Relaxed point defects in Cu2GaAlO4 (P-3m1)

Each is one defect in a periodic cell, named by the atoms that it adds and removes. Nearby atoms may have rearranged, and its site needn't be the most stable one. Unless it was free, the lattice is the bulk crystal's, which may come from another functional.

O in place of one Al atom (Al11Cu24Ga12O49, charge -1, atomic moments summing to 2 μB), relaxed in r2SCAN:
96
Lattice="8.7146 5.0314 0 0 10.0627 0 0 0 11.3757" pbc="T T T"
Ga 1.46 2.518 0.004
Ga 7.262 12.566 0.003
O 0.004 1.647 0.984
O 1.457 4.19 1.018
O 4.363 4.188 1.016
O 0.004 6.681 1.022
O 2.909 6.702 1.014
O 5.798 6.712 1.01
O 1.434 9.23 0.981
O 4.36 9.219 1.014
O 7.266 9.218 1.014
O 2.929 11.745 1.024
O 5.811 11.733 1.018
O 7.287 14.261 0.984
Cu 7.236 14.238 2.849
Cu 1.442 4.194 2.881
Cu 4.351 4.176 2.879
Cu 0.001 6.662 2.866
Cu 2.905 6.703 2.879
Cu 5.771 6.724 2.855
Cu 8.709 6.726 2.85
Cu 1.467 9.207 2.854
Cu 4.353 9.212 2.879
Cu 7.264 9.226 2.879
Cu 5.797 11.733 2.881
Cu 2.94 11.752 2.868
O 8.707 6.938 4.627
O 1.629 9.112 4.639
O 7.049 14.131 4.624
O 2.924 1.694 4.689
O 1.456 4.213 4.721
O 4.32 4.19 4.72
O 2.899 6.686 4.722
O 5.762 6.725 4.678
O 4.364 9.225 4.723
O 7.236 9.243 4.721
O 5.784 11.711 4.722
O 8.7 11.7 4.689
Al 1.408 2.478 5.643
Al 5.856 5.025 5.639
Al 7.281 7.494 5.64
Al 7.264 12.62 5.641
Al 4.347 2.515 5.675
Al 2.895 5.032 5.669
Al 4.343 7.544 5.668
Al 1.415 7.593 5.65
Al 2.838 10.055 5.651
Al 5.796 10.054 5.669
Al 8.701 10.056 5.673
O 5.782 3.341 6.632
O 2.917 3.388 6.613
O 1.456 5.834 6.612
O 4.317 5.869 6.604
O 7.012 6.002 6.644
O 2.906 8.374 6.635
O 5.781 8.403 6.604
O 8.703 8.4 6.632
O 4.383 10.9 6.613
O 7.23 10.861 6.612
O 1.709 1.006 6.668
O 8.687 13.099 6.668
Cu 4.372 5.865 8.447
Cu 7.204 5.887 8.42
Cu 5.809 8.365 8.447
Cu 1.626 0.973 8.453
Cu 2.896 3.356 8.454
Cu 1.445 5.848 8.453
Cu 2.953 8.349 8.469
Cu 8.712 8.433 8.468
O 0.129 9.985 8.46
Cu 4.365 10.907 8.455
Cu 7.246 10.903 8.452
Cu 8.673 13.193 8.451
Cu 5.763 13.386 8.467
O 1.532 0.889 10.33
O 0.005 3.352 10.325
O 2.909 3.359 10.318
O 1.459 5.857 10.318
O 4.358 5.863 10.313
O 7.216 5.892 10.318
O 2.906 8.381 10.325
O 5.812 8.384 10.313
O 4.369 10.897 10.319
O 7.256 10.891 10.316
O 8.707 13.322 10.327
O 5.812 13.409 10.325
Ga 0.009 10.056 11.209
Ga 0 5.026 11.345
Ga 4.36 7.543 11.341
Ga 4.36 12.577 11.344
Ga 2.911 5.028 11.353
Ga 5.813 5.03 11.365
Ga 1.457 7.534 11.37
Ga 7.262 7.542 11.364
Ga 2.914 10.061 11.371
Ga 5.813 10.054 11.353

O in place of one Al atom (Al11Cu24Ga12O49, charge -3), loosely relaxed in r2SCAN:
96
Lattice="8.7146 5.0314 0 0 10.0627 0 0 0 11.3757" pbc="T T T"
Ga 0.009 5.05 0.002
Ga 7.263 12.59 0.029
Ga 0.011 0.038 0.054
Ga 1.47 7.563 0.075
O 0.005 1.712 1.031
O 2.922 1.703 1.008
O 1.467 4.205 1.016
O 4.368 4.207 0.983
O 7.242 4.229 1.006
O 2.933 6.712 1.023
O 5.814 6.723 0.99
O 4.375 9.241 1.011
O 7.264 9.241 1.016
O 5.803 11.753 1.009
O 0.002 6.704 1.073
O 1.481 9.262 1.071
Cu 7.132 4.231 2.836
Cu 2.901 1.689 2.87
Cu 1.439 4.192 2.88
Cu 4.328 4.196 2.854
Cu 0.003 6.731 2.937
Cu 2.942 6.696 2.877
Cu 5.8 6.73 2.851
Cu 8.701 6.775 2.894
Cu 1.507 9.225 2.926
Cu 4.383 9.245 2.876
Cu 7.269 9.255 2.888
Cu 5.773 11.736 2.872
O 6.883 4.099 4.574
O 1.423 4.215 4.715
O 4.247 4.175 4.692
O 2.938 6.669 4.714
O 5.775 6.748 4.684
O 8.686 6.922 4.677
O 1.654 9.088 4.706
O 4.396 9.234 4.712
O 7.257 9.288 4.735
O 2.885 11.726 4.704
O 5.759 11.715 4.713
O 0.002 6.766 4.789
Al 1.556 7.541 5.619
Al 7.163 12.67 5.593
Al 1.385 2.437 5.686
Al 4.291 2.511 5.654
Al 2.888 4.991 5.655
Al 5.813 5.053 5.676
Al 7.28 7.506 5.673
Al 4.395 7.559 5.662
Al 2.843 10.049 5.698
Al 5.805 10.079 5.67
Al 8.713 10.082 5.699
O 2.869 3.346 6.596
O 5.646 3.354 6.61
O 1.512 5.762 6.615
O 4.312 5.861 6.584
O 3.041 8.366 6.636
O 5.818 8.44 6.601
O 8.693 8.417 6.648
O 4.37 10.901 6.602
O 7.241 10.95 6.617
O 8.167 13.806 6.576
O 6.981 6.033 6.689
O 1.643 10.997 6.706
O 0.536 7.899 7.052
Cu 5.744 3.342 8.445
Cu 2.877 3.352 8.442
Cu 4.352 5.879 8.432
Cu 5.825 8.406 8.448
Cu 4.352 10.908 8.449
Cu 1.494 5.837 8.475
Cu 7.225 5.925 8.462
Cu 2.98 8.382 8.486
Cu 8.713 8.413 8.483
Cu 1.482 10.917 8.489
Cu 7.248 10.942 8.468
Cu 0.332 8.284 8.744
O 0.01 3.377 10.344
O 2.905 3.367 10.313
O 4.36 5.889 10.305
O 7.293 5.887 10.331
O 5.823 8.406 10.319
O 4.363 10.911 10.32
O 7.278 10.929 10.342
O 5.828 13.421 10.312
O 1.451 0.847 10.358
O 1.459 5.897 10.361
O 2.911 8.4 10.364
O 0.015 8.418 10.495
Ga 4.363 2.53 11.331
Ga 2.914 5.041 11.347
Ga 5.818 5.05 11.314
Ga 1.462 2.531 11.364
Ga 4.371 7.563 11.35
Ga 7.27 7.563 11.356
Ga 2.914 10.082 11.373
Ga 5.818 10.076 11.35

O in place of one Al atom (Al11Cu24Ga12O49, charge -2, atomic moments summing to 1 μB), loosely relaxed in r2SCAN:
96
Lattice="8.7146 5.0314 0 0 10.0627 0 0 0 11.3757" pbc="T T T"
Ga 1.46 2.516 0.009
Ga 1.454 7.536 -0.001
Ga 2.912 10.062 0
Ga 7.263 12.566 0.009
O 0.004 1.645 0.974
O 1.457 4.19 1.011
O 4.362 4.189 1.01
O 0.004 6.678 1.016
O 2.909 6.703 1.008
O 5.796 6.713 1.005
O 1.431 9.232 0.969
O 4.36 9.219 1.008
O 7.265 9.216 1.009
O 2.931 11.747 1.017
O 5.811 11.731 1.012
O 7.288 14.262 0.975
Cu 8.709 6.709 2.848
Cu 7.25 14.246 2.847
Cu 1.445 4.196 2.881
Cu 4.358 4.181 2.88
Cu 2.903 6.709 2.88
Cu 5.772 6.722 2.856
Cu 1.449 9.217 2.851
Cu 4.349 9.211 2.88
Cu 7.265 9.215 2.88
Cu 5.795 11.731 2.882
Cu 8.713 11.689 2.867
Cu 2.943 11.757 2.868
O 8.706 6.938 4.633
O 1.63 9.111 4.644
O 7.048 14.13 4.63
O 2.927 1.695 4.696
O 1.457 4.213 4.729
O 4.32 4.191 4.727
O 2.899 6.685 4.729
O 5.76 6.726 4.684
O 4.366 9.224 4.729
O 7.236 9.24 4.727
O 5.786 11.71 4.73
O 8.7 11.696 4.695
Al 1.408 2.476 5.635
Al 5.858 5.024 5.633
Al 7.282 7.491 5.635
Al 1.413 7.597 5.644
Al 2.835 10.055 5.643
Al 7.266 12.621 5.635
Al 4.348 2.514 5.672
Al 2.896 5.032 5.667
Al 4.343 7.544 5.666
Al 5.797 10.054 5.667
Al 8.702 10.055 5.671
O 5.782 3.339 6.635
O 2.919 3.389 6.615
O 1.457 5.833 6.614
O 4.317 5.869 6.607
O 7.008 6.003 6.646
O 2.908 8.373 6.638
O 5.781 8.404 6.607
O 8.704 8.401 6.635
O 4.385 10.9 6.615
O 7.231 10.857 6.614
O 1.714 1.009 6.668
O 8.687 13.094 6.667
Cu 4.372 5.862 8.448
Cu 7.196 5.892 8.421
Cu 5.811 8.366 8.448
Cu 1.629 0.976 8.451
Cu 2.896 3.354 8.454
Cu 1.444 5.852 8.453
Cu 2.952 8.35 8.469
Cu 8.713 8.434 8.468
O 0.122 9.996 8.468
Cu 4.363 10.905 8.455
Cu 7.25 10.905 8.453
Cu 8.673 13.196 8.451
Cu 5.763 13.384 8.468
O 1.534 0.891 10.326
O 0.005 3.352 10.324
O 2.909 3.36 10.316
O 1.46 5.858 10.316
O 4.358 5.862 10.312
O 7.21 5.894 10.315
O 2.907 8.381 10.323
O 5.813 8.384 10.312
O 4.369 10.895 10.317
O 7.256 10.89 10.316
O 8.706 13.317 10.326
O 5.811 13.408 10.324
Ga 0.008 10.055 11.203
Ga 0.001 5.025 11.348
Ga 4.359 7.543 11.343
Ga 4.36 12.577 11.348
Ga 2.911 5.028 11.355
Ga 5.814 5.029 11.37
Ga 7.263 7.539 11.369
Ga 5.813 10.055 11.356

Cu in place of one O atom (Al12Cu25Ga12O47, charge +1), loosely relaxed in r2SCAN:
96
Lattice="8.7146 5.0314 0 0 10.0627 0 0 0 11.3757" pbc="T T T"
Ga 7.336 7.498 0.173
O 1.477 4.167 1.029
O 4.376 4.156 1.028
O 0.035 6.703 1.025
O 2.927 6.689 1.03
O 1.489 9.219 1.01
O 4.377 9.201 1.029
O 2.929 11.699 1.014
O 5.823 11.722 1.026
O 7.308 14.236 0.986
O 5.812 6.658 1.067
O 7.283 9.26 1.067
Cu 0.702 0.976 1.764
Cu 7.312 4.254 2.849
Cu 1.425 4.169 2.883
Cu 4.35 4.189 2.879
Cu 0.011 6.719 2.878
Cu 2.898 6.698 2.883
Cu 5.736 6.687 2.912
Cu 1.535 9.054 2.887
Cu 4.354 9.226 2.884
Cu 7.177 9.438 2.909
Cu 2.943 11.747 2.877
Cu 5.791 11.764 2.878
Cu 8.177 7.294 2.994
O 2.881 1.703 4.724
O 1.414 4.216 4.739
O 4.328 4.22 4.729
O 7.238 4.236 4.71
O 2.879 6.728 4.735
O 1.438 9.236 4.725
O 4.339 9.245 4.741
O 5.781 11.769 4.729
O 8.689 11.761 4.729
O 5.774 6.741 4.76
O 8.662 6.766 4.775
O 7.223 9.267 4.759
Al 1.415 2.543 5.678
Al 4.329 2.544 5.676
Al 2.875 5.054 5.681
Al 5.781 5.057 5.685
Al 8.684 5.07 5.653
Al 1.428 7.57 5.682
Al 4.328 7.571 5.7
Al 7.228 7.578 5.742
Al 2.88 10.086 5.671
Al 5.78 10.094 5.702
Al 8.685 10.094 5.7
Al 7.235 12.611 5.662
O 1.429 0.859 6.596
O 2.877 3.375 6.616
O 5.787 3.382 6.611
O 1.426 5.896 6.624
O 4.324 5.887 6.631
O 7.226 5.885 6.636
O 2.88 8.408 6.624
O 4.33 10.93 6.617
O 7.234 10.944 6.63
O 8.687 13.448 6.59
O 5.777 8.415 6.66
O 8.685 8.429 6.656
Cu 1.471 0.85 8.443
Cu 8.711 13.374 8.432
Cu 2.902 3.358 8.473
Cu 5.817 3.358 8.471
Cu 1.456 5.857 8.481
Cu 4.344 5.865 8.489
Cu 7.23 5.92 8.488
Cu 2.908 8.372 8.478
Cu 5.838 8.369 8.528
Cu 8.678 8.374 8.516
Cu 4.365 10.909 8.471
Cu 7.257 10.918 8.486
O 2.933 3.329 10.33
O 1.477 5.828 10.336
O 4.379 5.844 10.346
O 7.267 5.89 10.349
O 0.032 8.306 10.285
O 2.932 8.353 10.333
O 1.482 10.875 10.301
O 4.394 10.878 10.323
O 7.288 10.873 10.341
O 5.843 13.4 10.328
O 5.875 8.339 10.392
O 8.714 8.336 10.387
Ga 8.699 15.009 11.143
Ga 1.487 2.515 11.321
Ga 2.963 10.028 11.327
Ga 4.394 12.557 11.346
Ga 0.024 5.014 11.374
Ga 2.932 5.008 11.374
Ga 5.823 5.004 11.373
Ga 1.489 7.499 11.351
Ga 4.399 7.521 11.369
Ga 5.837 10.029 11.361
Ga 7.278 12.537 11.373

Cu in place of one O atom (Al12Cu25Ga12O47, charge -1), loosely relaxed in r2SCAN:
96
Lattice="8.7146 5.0314 0 0 10.0627 0 0 0 11.3757" pbc="T T T"
Ga 4.349 2.576 0.006
Ga 4.368 7.608 0.008
Ga 0.002 0.26 0.408
O 2.892 1.746 0.988
O 1.437 4.28 1.005
O 4.34 4.258 1.017
O 0.001 6.78 1.021
O 2.905 6.772 1.018
O 5.818 6.772 0.999
O 4.375 9.291 1.021
O 7.275 9.323 1.01
O 5.81 11.806 1.016
O 7.199 4.215 1.053
O 1.518 9.241 1.051
Cu 0.024 2.379 1.683
Cu 2.644 1.689 2.854
Cu 1.436 4.167 2.861
Cu 4.357 4.211 2.872
Cu 0 6.743 2.875
Cu 2.897 6.74 2.871
Cu 6.02 6.709 2.861
Cu 1.572 9.125 2.912
Cu 4.361 9.248 2.873
Cu 7.28 9.204 2.86
Cu 5.826 11.763 2.869
Cu 7.139 14.168 2.915
Cu 0.016 0.854 3.183
O 1.456 4.177 4.724
O 4.355 4.17 4.731
O -0.001 6.703 4.741
O 2.911 6.689 4.729
O 5.833 6.676 4.743
O 4.358 9.201 4.73
O 7.257 9.205 4.722
O 2.877 11.707 4.741
O 5.803 11.717 4.728
O 1.456 9.183 4.785
O 7.255 14.216 4.787
O 8.71 6.65 4.952
Al 0 5.018 5.646
Al 1.445 2.484 5.701
Al 2.902 5.009 5.661
Al 5.801 5.002 5.695
Al 1.459 7.522 5.697
Al 4.368 7.518 5.66
Al 7.267 7.515 5.703
Al 2.911 10.035 5.692
Al 5.812 10.04 5.662
Al 4.344 12.548 5.655
Al 7.254 12.552 5.697
Al 8.713 15.061 5.808
O 2.901 3.335 6.606
O 0 3.386 6.599
O 4.349 5.847 6.614
O 1.458 5.854 6.608
O 2.931 8.347 6.628
O 5.813 8.367 6.61
O 4.365 10.877 6.611
O 7.257 10.883 6.608
O 5.783 13.375 6.627
O 7.21 5.814 6.69
O 0 8.344 6.673
O 1.502 10.845 6.688
Cu 0.004 3.548 8.402
Cu 2.932 3.398 8.456
Cu 5.777 3.359 8.484
Cu 7.242 5.776 8.525
Cu 1.458 5.893 8.471
Cu 4.355 5.896 8.477
Cu 2.94 8.393 8.484
Cu 5.785 8.421 8.465
Cu 1.462 10.808 8.522
Cu 4.363 10.924 8.475
Cu 7.259 10.925 8.47
Cu 8.713 13.453 8.543
O 0.004 3.538 10.201
O 1.442 0.836 10.345
O 2.911 3.43 10.305
O 5.783 3.412 10.33
O 4.357 5.934 10.329
O 7.273 5.869 10.347
O 1.467 5.952 10.323
O 2.936 8.444 10.33
O 5.815 8.455 10.316
O 4.36 10.963 10.327
O 7.251 10.984 10.322
O 0.001 8.477 10.383
Ga 1.427 2.566 11.18
Ga 7.3 7.593 11.208
Ga 0 5.132 11.35
Ga 1.443 7.637 11.336
Ga 7.274 12.67 11.338
Ga 2.904 5.105 11.363
Ga 5.81 5.093 11.359
Ga 2.907 10.124 11.361
Ga 5.813 10.137 11.362

Cu in place of one Ga atom (Al12Cu25Ga11O48, charge -2), relaxed in r2SCAN:
96
Lattice="8.7146 5.0314 0 0 10.0627 0 0 0 11.3757" pbc="T T T"
Cu 0 0 0.007
Ga 1.436 2.487 0
Ga 4.358 2.516 -0.001
Ga 0.001 5.031 0
Ga 2.905 5.031 0
Ga 5.845 5.028 0.003
Ga 4.357 7.547 0
Ga 7.283 7.518 0.002
Ga 5.81 10.063 0
Ga 7.279 12.606 0
O 2.918 1.685 1.041
O 1.46 4.206 1.029
O 4.343 4.194 1.029
O -0.001 6.693 1.041
O 2.91 6.698 1.028
O 5.798 6.715 1.042
O 4.369 9.224 1.028
O 7.253 9.236 1.03
O 5.802 11.726 1.028
O 0.003 1.817 1.089
O 1.564 9.16 1.078
O 7.143 14.184 1.089
Cu 2.908 1.684 2.882
Cu 0.006 1.776 2.898
Cu 1.447 4.185 2.878
Cu 4.374 4.192 2.879
Cu 2.902 6.716 2.878
Cu 5.811 6.706 2.884
Cu 1.522 9.184 2.889
Cu 4.351 9.223 2.878
Cu 7.27 9.214 2.879
Cu 8.71 11.737 2.882
Cu 5.817 11.753 2.878
Cu 7.177 14.2 2.898
O 2.911 1.68 4.745
O 1.455 4.193 4.748
O 4.36 4.195 4.749
O 0.001 6.704 4.746
O 2.908 6.707 4.747
O 5.809 6.71 4.749
O 1.455 9.223 4.75
O 4.361 9.224 4.747
O 7.263 9.223 4.749
O 5.812 11.74 4.749
O 0.001 1.679 4.757
O 7.261 4.193 4.757
Al 1.455 2.515 5.687
Al 0.002 5.031 5.687
Al 2.907 5.03 5.687
Al 5.813 5.031 5.691
Al 1.454 7.547 5.685
Al 4.36 7.546 5.687
Al 7.265 7.546 5.69
Al 0.003 10.062 5.688
Al 2.906 10.063 5.685
Al 5.813 10.063 5.688
Al 4.359 12.578 5.688
Al 7.265 12.579 5.688
O 0.004 3.358 6.628
O 2.907 3.354 6.627
O 1.457 5.87 6.626
O 4.358 5.87 6.629
O 7.264 5.87 6.626
O 0.004 8.383 6.62
O 2.91 8.384 6.625
O 5.812 8.387 6.629
O 1.458 10.901 6.619
O 4.36 10.899 6.626
O 7.265 10.901 6.627
O 5.809 13.413 6.629
Cu 1.539 0.891 8.479
Cu 2.902 3.341 8.497
Cu 0.008 3.357 8.492
Cu 1.448 5.879 8.496
Cu 4.368 5.87 8.498
Cu 7.198 5.907 8.488
Cu 2.906 8.386 8.49
Cu 5.817 8.377 8.498
Cu 4.344 10.902 8.496
Cu 7.273 10.907 8.497
Cu 8.712 13.319 8.479
Cu 5.81 13.41 8.493
O 1.57 0.909 10.288
O 0.002 3.369 10.333
O 2.913 3.367 10.347
O 1.462 5.858 10.345
O 4.347 5.869 10.347
O 7.154 5.932 10.299
O 2.917 8.378 10.332
O 5.806 8.395 10.347
O 4.372 10.899 10.346
O 7.256 10.887 10.347
O 8.713 13.279 10.288
O 5.798 13.408 10.334
Ga 1.433 7.575 11.373
Ga 2.87 10.064 11.372

Cu in place of one Ga atom (Al12Cu25Ga11O48, charge -1, atomic moments summing to 1 μB), loosely relaxed in r2SCAN:
96
Lattice="8.7146 5.0314 0 0 10.0627 0 0 0 11.3757" pbc="T T T"
Cu 0 0 0
Ga 1.446 2.505 0
Ga 4.358 2.516 0
Ga 0 5.03 0
Ga 2.907 5.036 0
Ga 5.831 5.02 0.017
Ga 4.357 7.547 0
Ga 7.282 7.534 0.017
Ga 5.807 10.058 0
Ga 7.268 12.589 0
O 2.915 1.682 1.038
O 1.46 4.207 1.032
O 4.342 4.193 1.036
O 0.001 6.696 1.038
O 2.899 6.715 1.028
O 5.801 6.713 1.038
O 1.469 9.214 1.021
O 4.349 9.226 1.028
O 7.255 9.237 1.036
O 5.801 11.726 1.032
O 0.009 1.785 1.074
O 7.173 14.193 1.074
Cu 0.001 1.728 2.893
Cu 2.908 1.682 2.883
Cu 1.452 4.192 2.882
Cu 4.362 4.192 2.885
Cu 7.218 4.167 2.894
Cu 2.9 6.718 2.879
Cu 5.809 6.709 2.886
Cu 1.461 9.22 2.863
Cu 4.347 9.224 2.879
Cu 7.266 9.222 2.885
Cu 5.811 11.742 2.882
Cu 8.713 11.736 2.883
O 2.909 1.679 4.744
O 1.456 4.193 4.747
O 4.361 4.195 4.75
O 0.001 6.706 4.744
O 2.907 6.709 4.744
O 5.812 6.708 4.75
O 1.454 9.225 4.733
O 4.359 9.223 4.744
O 7.264 9.221 4.75
O 5.812 11.739 4.747
O 0.001 1.678 4.753
O 7.263 4.193 4.753
Al 1.456 2.515 5.688
Al 0.003 5.031 5.688
Al 2.908 5.032 5.688
Al 5.816 5.032 5.694
Al 1.454 7.55 5.682
Al 4.361 7.546 5.688
Al 7.266 7.543 5.693
Al 0.003 10.062 5.688
Al 2.904 10.062 5.682
Al 5.812 10.061 5.688
Al 4.36 12.578 5.688
Al 7.265 12.578 5.688
O 0.005 3.356 6.63
O 2.908 3.355 6.629
O 1.457 5.872 6.626
O 4.361 5.87 6.632
O 7.267 5.869 6.643
O 0.005 8.384 6.623
O 2.909 8.385 6.625
O 5.813 8.384 6.632
O 1.457 10.9 6.623
O 4.359 10.898 6.626
O 7.265 10.9 6.629
O 5.812 13.414 6.63
Cu 0.006 3.358 8.491
Cu 2.908 3.351 8.494
Cu 1.453 5.871 8.49
Cu 4.371 5.869 8.497
Cu 7.256 5.874 8.513
Cu 0.002 8.334 8.483
Cu 2.909 8.384 8.488
Cu 5.818 8.375 8.497
Cu 1.499 10.926 8.482
Cu 4.356 10.902 8.49
Cu 7.268 10.9 8.494
Cu 5.81 13.412 8.492
O 1.541 0.901 10.302
O 5.799 3.349 10.336
O 0 3.366 10.336
O 2.914 3.368 10.344
O 1.46 5.857 10.34
O 4.366 5.868 10.348
O 2.913 8.381 10.336
O 5.816 8.379 10.348
O 4.372 10.901 10.34
O 7.255 10.886 10.344
O 8.705 13.309 10.302
O 7.246 5.879 10.355
Ga 1.433 7.56 11.358
Ga 2.884 10.073 11.358

Ga in place of one O atom (Al12Cu24Ga13O47, charge +1), loosely relaxed in r2SCAN:
96
Lattice="8.7146 5.0314 0 0 10.0627 0 0 0 11.3757" pbc="T T T"
O 1.458 4.18 1.01
O 4.346 4.169 1.019
O 2.909 6.689 1.021
O 5.839 6.667 1.023
O 1.448 9.206 0.991
O 4.362 9.197 1.031
O 7.262 9.199 1.023
O 2.86 11.71 1.03
O 5.804 11.717 1.024
O 8.712 11.734 1.018
O 7.252 14.229 0.987
Ga 8.62 6.058 2.213
Cu 1.725 4.453 2.837
Cu 2.797 1.691 2.882
Cu 4.373 4.191 2.871
Cu 2.935 6.747 2.869
Cu 5.893 6.692 2.875
Cu 1.45 9.202 2.854
Cu 4.348 9.216 2.879
Cu 7.078 9.36 2.859
Cu 5.801 11.736 2.872
Cu 8.712 11.738 2.871
Cu 7.227 14.19 2.86
Cu 0.143 2.916 3.367
O 2.89 1.686 4.74
O 1.452 4.213 4.715
O 4.35 4.194 4.725
O 2.912 6.715 4.718
O 5.819 6.715 4.731
O 1.456 9.222 4.716
O 4.362 9.227 4.73
O 7.261 9.233 4.725
O 5.802 11.737 4.722
O 8.714 11.742 4.722
O 7.25 14.244 4.725
O 0.002 1.71 4.888
Al -0.001 0.006 5.675
Al 4.354 2.514 5.671
Al 2.912 5.042 5.684
Al 5.804 5.027 5.669
Al -0.001 5.061 5.695
Al 4.362 7.546 5.672
Al 7.254 7.538 5.742
Al 1.458 7.554 5.667
Al 2.908 10.059 5.671
Al 5.806 10.071 5.688
Al 7.255 12.581 5.672
Al 1.464 2.5 5.771
O 5.799 3.347 6.61
O 0.006 3.413 6.647
O 2.908 3.364 6.626
O 7.234 5.84 6.622
O 1.461 5.884 6.61
O 4.356 5.871 6.612
O 0 8.387 6.593
O 2.914 8.381 6.609
O 5.808 8.391 6.625
O 1.48 10.867 6.636
O 4.358 10.901 6.614
O 7.258 10.913 6.617
Cu 7.188 5.824 8.448
Cu -0.001 8.35 8.444
Cu 2.917 3.34 8.487
Cu 0.003 3.413 8.491
Cu 1.452 5.873 8.472
Cu 4.356 5.865 8.473
Cu 2.918 8.368 8.472
Cu 5.803 8.37 8.488
Cu 1.521 10.855 8.461
Cu 4.355 10.892 8.48
Cu 7.26 10.892 8.478
Cu 5.791 13.392 8.47
O 2.893 3.318 10.339
O 0.001 3.352 10.334
O 7.213 5.834 10.274
O 1.446 5.856 10.326
O 4.353 5.851 10.33
O 5.825 8.349 10.344
O 2.915 8.36 10.33
O 1.497 10.872 10.288
O 4.358 10.876 10.34
O 7.262 10.877 10.334
O 5.794 13.383 10.326
O 8.712 13.386 10.298
Ga 8.711 15.091 11.193
Ga 1.42 2.475 11.346
Ga 2.901 5.01 11.329
Ga 5.79 4.995 11.343
Ga 1.455 7.524 11.346
Ga 7.298 7.495 11.347
Ga 7.254 12.551 11.341
Ga 0 5.024 11.373
Ga 4.368 7.524 11.366
Ga 2.92 10.031 11.361
Ga 5.81 10.034 11.35
Ga 4.344 12.55 11.37

Ga in place of one O atom (Al12Cu24Ga13O47, charge +3), loosely relaxed in r2SCAN:
96
Lattice="8.7146 5.0314 0 0 10.0627 0 0 0 11.3757" pbc="T T T"
Ga 0.001 5.019 0.007
O 2.856 1.681 1.028
O 1.472 4.177 1.015
O 4.364 4.191 1.03
O 2.911 6.703 1.029
O 5.853 6.705 1.022
O 1.417 9.219 1.005
O 4.351 9.217 1.034
O 7.25 9.196 1.021
O 5.807 11.731 1.032
O 8.713 11.728 1.027
O 7.282 14.244 1.018
Ga 8.511 5.886 2.34
Cu 1.726 4.445 2.847
Cu 2.845 1.714 2.882
Cu 4.375 4.195 2.878
Cu 2.934 6.741 2.876
Cu 5.85 6.717 2.878
Cu 1.483 9.15 2.866
Cu 4.35 9.22 2.881
Cu 7.087 9.348 2.863
Cu 5.789 11.733 2.879
Cu 8.713 11.717 2.876
Cu 7.149 14.069 2.884
Cu 0.163 2.86 3.255
O 2.893 1.681 4.728
O 1.454 4.2 4.705
O 4.36 4.194 4.721
O 2.911 6.713 4.717
O 5.82 6.706 4.722
O 1.45 9.225 4.706
O 4.356 9.226 4.723
O 7.263 9.225 4.714
O 5.805 11.738 4.72
O 8.714 11.733 4.719
O 7.253 14.243 4.715
O 8.71 6.704 4.759
Al 1.474 2.503 5.739
Al 0.001 5.042 5.69
Al 2.916 5.039 5.688
Al 5.807 5.03 5.686
Al 1.456 7.541 5.673
Al 4.357 7.549 5.677
Al 7.249 7.538 5.717
Al 0.001 10.055 5.688
Al 2.909 10.062 5.679
Al 5.802 10.066 5.688
Al 4.359 12.577 5.676
Al 7.258 12.565 5.683
O 0.006 3.36 6.625
O 2.912 3.363 6.612
O 1.459 5.866 6.612
O 4.362 5.875 6.615
O 7.263 5.855 6.624
O 0.001 8.379 6.588
O 2.9 8.386 6.611
O 5.808 8.387 6.61
O 1.455 10.885 6.629
O 4.355 10.903 6.619
O 7.26 10.894 6.617
O 5.812 13.414 6.616
Cu 8.713 13.36 8.43
Cu 0.001 3.318 8.498
Cu 2.944 3.369 8.457
Cu 1.455 5.849 8.471
Cu 4.368 5.886 8.475
Cu 7.272 5.878 8.482
Cu 2.89 8.388 8.474
Cu 5.777 8.395 8.457
Cu 1.46 10.904 8.486
Cu 4.342 10.911 8.481
Cu 7.259 10.873 8.476
Cu 5.819 13.409 8.476
O 2.958 3.369 10.307
O 1.45 5.834 10.331
O 4.379 5.883 10.338
O 2.879 8.39 10.34
O 5.762 8.399 10.309
O 4.336 10.91 10.347
O 7.262 10.854 10.337
O 8.711 13.333 10.284
O 5.835 13.416 10.341
O 1.425 0.863 10.363
O 0.003 3.278 10.4
O 7.292 5.886 10.361
Ga 0.006 9.947 11.163
Ga 1.55 2.565 11.281
Ga 2.927 5.039 11.332
Ga 1.457 7.501 11.348
Ga 7.172 7.592 11.277
Ga 5.788 10.066 11.349
Ga 7.257 12.524 11.341
Ga 5.801 5.02 11.361
Ga 4.338 7.552 11.36
Ga 2.909 10.054 11.374
Ga 4.375 12.58 11.368
